Relaxed structures: La2Sc2In2O

One point defect at a time was put into La2Sc2In2O: O vacancy; In vacancy; H interstitial. The perfect cell has 35 atoms. Its lattice was held, and the atoms relaxed.

La2Sc2In2O (I4/mmm), relaxed in r2SCAN:
{"group": "I4/mmm", "cell": {"a": 4.549, "c": 16.844}, "sites": [["In", "4e", 0, 0, 0.3757], ["La", "4e", 0, 0, 0.164], ["O", "2a", 0, 0, 0], ["Sc", "4c", 0, 0.5, 0]]}

A neutral O vacancy in La2Sc2In2O (I4/mmm), 35-atom cell, relaxed in r2SCAN:
{"group": "I4/m", "cell": {"a": 10.171, "c": 16.844}, "sites": [["In", "4e", 0, 0, 0.3763], ["In", "16i", 0.0999, 0.7013, 0.1239], ["La", "4e", 0, 0, 0.1711], ["La", "16i", 0.0999, 0.6994, 0.3349], ["O", "8h", 0.098, 0.701, 0.5], ["Sc", "4c", 0, 0.5, 0], ["Sc", "8h", 0.0984, 0.1995, 0.5], ["Sc", "8h", 0.105, 0.2092, 0]]}

A neutral O vacancy in La2Sc2In2O (I4/mmm), 35-atom cell, relaxed in PBEsol:
{"group": "I4/m", "cell": {"a": 10.055, "c": 16.498}, "sites": [["In", "4e", 0, 0, 0.3768], ["In", "16i", 0.1, 0.7013, 0.1237], ["La", "4e", 0, 0, 0.1736], ["La", "16i", 0.1002, 0.6992, 0.3333], ["O", "8h", 0.0976, 0.7012, 0.5], ["Sc", "4c", 0, 0.5, 0], ["Sc", "8h", 0.0989, 0.1996, 0.5], ["Sc", "8h", 0.1047, 0.2091, 0]]}

A neutral In vacancy in La2Sc2In2O (I4/mmm), 35-atom cell, relaxed in r2SCAN:
{"group": "I4", "cell": {"a": 10.171, "c": 16.844}, "sites": [["In", "2a", 0, 0, 0.5773], ["In", "8c", 0.0995, 0.6987, 0.3247], ["In", "8c", 0.0998, 0.7002, 0.076], ["La", "2a", 0, 0, 0.0398], ["La", "2a", 0, 0, 0.3671], ["La", "8c", 0.0999, 0.7009, 0.8636], ["La", "8c", 0.1016, 0.6986, 0.5336], ["O", "2a", 0, 0, 0.1996], ["O", "8c", 0.0982, 0.7043, 0.702], ["Sc", "4b", 0, 0.5, 0.1996], ["Sc", "8c", 0.1, 0.2, 0.2009], ["Sc", "8c", 0.1005, 0.2013, 0.6975]]}

A neutral In vacancy in La2Sc2In2O (I4/mmm), 35-atom cell, relaxed in PBEsol:
{"group": "I4", "cell": {"a": 10.055, "c": 16.498}, "sites": [["In", "2a", 0, 0, 0.5768], ["In", "8c", 0.0973, 0.6981, 0.325], ["In", "8c", 0.0996, 0.7001, 0.0758], ["La", "2a", 0, 0, 0.0377], ["La", "2a", 0, 0, 0.3679], ["La", "8c", 0.0995, 0.7051, 0.8651], ["La", "8c", 0.1011, 0.699, 0.5326], ["O", "2a", 0, 0, 0.1998], ["O", "8c", 0.0989, 0.7039, 0.7016], ["Sc", "4b", 0, 0.5, 0.1997], ["Sc", "8c", 0.0998, 0.2007, 0.6978], ["Sc", "8c", 0.1008, 0.1998, 0.2008]]}

A neutral H interstitial in La2Sc2In2O (I4/mmm), 35-atom cell, relaxed in r2SCAN:
{"group": "I-4", "cell": {"a": 10.171, "c": 16.844}, "sites": [["H", "2d", 0, 0.5, 0.75], ["In", "4e", 0, 0, 0.3742], ["In", "8g", 0.1026, 0.7014, 0.1252], ["In", "8g", 0.1029, 0.7039, 0.8794], ["La", "4e", 0, 0, 0.1646], ["La", "8g", 0.0934, 0.6879, 0.6685], ["La", "8g", 0.1003, 0.6994, 0.3356], ["O", "2a", 0, 0, 0], ["O", "8g", 0.0989, 0.6994, 0.4998], ["Sc", "4f", 0, 0.5, 0.0013], ["Sc", "8g", 0.0981, 0.2007, 0.9994], ["Sc", "8g", 0.1015, 0.1985, 0.4989]]}

A neutral H interstitial in La2Sc2In2O (I4/mmm), 35-atom cell, relaxed in PBEsol:
{"group": "I-4", "cell": {"a": 10.055, "c": 16.498}, "sites": [["H", "2d", 0, 0.5, 0.75], ["In", "4e", 0, 0, 0.3743], ["In", "8g", 0.1025, 0.7012, 0.1249], ["In", "8g", 0.1026, 0.7035, 0.8786], ["La", "4e", 0, 0, 0.1661], ["La", "8g", 0.0942, 0.6891, 0.6692], ["La", "8g", 0.1004, 0.6991, 0.3338], ["O", "2a", 0, 0, 0], ["O", "8g", 0.099, 0.6996, 0.5], ["Sc", "4f", 0, 0.5, 0.0012], ["Sc", "8g", 0.0984, 0.2007, 0.9997], ["Sc", "8g", 0.1012, 0.1986, 0.4991]]}
